Relaxed structures from a DFT study of the aqueous equilibrium [VO2F(OH)]⁻ ⇌ [VO3F]²⁻ + H⁺

They can include metastable forms and fragments. Learned potentials proposed many of the starting structures.

A dissolved species (1 F, 3 O and 1 V atoms, charge -2, singlet), relaxed in B3LYP-D4 in a continuum of water:
5
pbc="F F F"
V -0.022 -0.035 -0.039
F 0.69 1.102 1.226
O -0.091 -1.57 0.62
O -1.553 0.511 -0.428
O 0.977 -0.008 -1.379

A dissolved species with 12 outer waters (1 F, 24 H, 15 O and 1 V atoms, charge -2, singlet), relaxed in B3LYP-D4 in a continuum of water:
41
pbc="F F F"
V 0.497 1.556 0.293
F 0.867 1.721 2.081
O 0.219 -0.064 -0.069
O -0.869 2.468 -0.056
O 1.787 2.119 -0.566
O 3.608 0.329 -1.602
H 3.049 -0.484 -1.634
H 2.998 1.008 -1.223
O 1.744 -1.728 -1.609
H 1.155 -1.129 -1.087
H 1.905 -2.483 -1.001
O 0.293 -2.121 1.759
H -0.647 -2.425 1.723
H 0.312 -1.373 1.111
O -2.028 1.803 -2.505
H -1.611 2.073 -1.656
H -2.301 0.888 -2.34
O -3.173 1.131 0.729
H -2.384 1.686 0.525
H -3.053 0.365 0.131
O -2.438 -2.601 1.559
H -2.662 -1.853 2.164
H -2.439 -2.18 0.67
O -2.179 -1.07 -0.763
H -2.163 -1.394 -1.675
H -1.268 -0.711 -0.582
O -2.845 -0.299 3.097
H -2.939 0.283 2.305
H -1.906 -0.2 3.378
O 4.373 1.06 -4.124
H 4.104 0.796 -3.207
H 5.335 1.169 -4.075
O -0.128 -0.223 3.784
H 0.089 -0.974 3.186
H 0.229 0.549 3.303
O 2.007 -3.737 0.355
H 1.554 -4.556 0.105
H 1.359 -3.247 0.922
O -0.404 4.924 -1.168
H 0.512 4.885 -1.48
H -0.561 4.037 -0.759

A dissolved species with 12 outer waters (1 F, 24 H, 15 O and 1 V atoms, charge -2, singlet), relaxed in B3LYP-D4 in a continuum of water:
41
pbc="F F F"
V 0.234 0.485 0.55
F 1.293 1.53 1.58
O 0.21 -1.058 1.203
O -1.308 1.134 0.528
O 0.854 0.442 -1
O -2.796 -1.344 3.698
H -1.833 -1.338 3.906
H -2.961 -0.446 3.327
O -0.42 1.782 -3.034
H 0.031 1.25 -2.335
H -1.104 2.275 -2.529
O 4.558 -0.599 -2.405
H 3.731 -1.116 -2.215
H 5.202 -0.906 -1.748
O -2.135 -2.546 1.236
H -1.266 -2.085 1.177
H -2.49 -2.225 2.097
O -2.229 2.98 -1.236
H -1.924 2.324 -0.559
H -3.153 2.744 -1.412
O -3.092 1.183 2.57
H -3.956 1.278 2.142
H -2.441 1.167 1.822
O 1.83 -3.105 0.497
H 1.27 -3.895 0.459
H 1.223 -2.377 0.793
O -3.2 -0.668 -0.572
H -2.935 -1.413 0.013
H -2.587 0.042 -0.29
O 2.15 -1.782 -1.946
H 1.652 -0.978 -1.658
H 2.109 -2.362 -1.152
O 3.264 1.748 -1.566
H 3.812 0.993 -1.878
H 2.42 1.321 -1.296
O 1.943 3.196 -3.587
H 1.061 2.778 -3.457
H 2.505 2.73 -2.928
O -0.006 -1.357 3.92
H 0.37 -0.567 4.335
H 0.117 -1.215 2.949
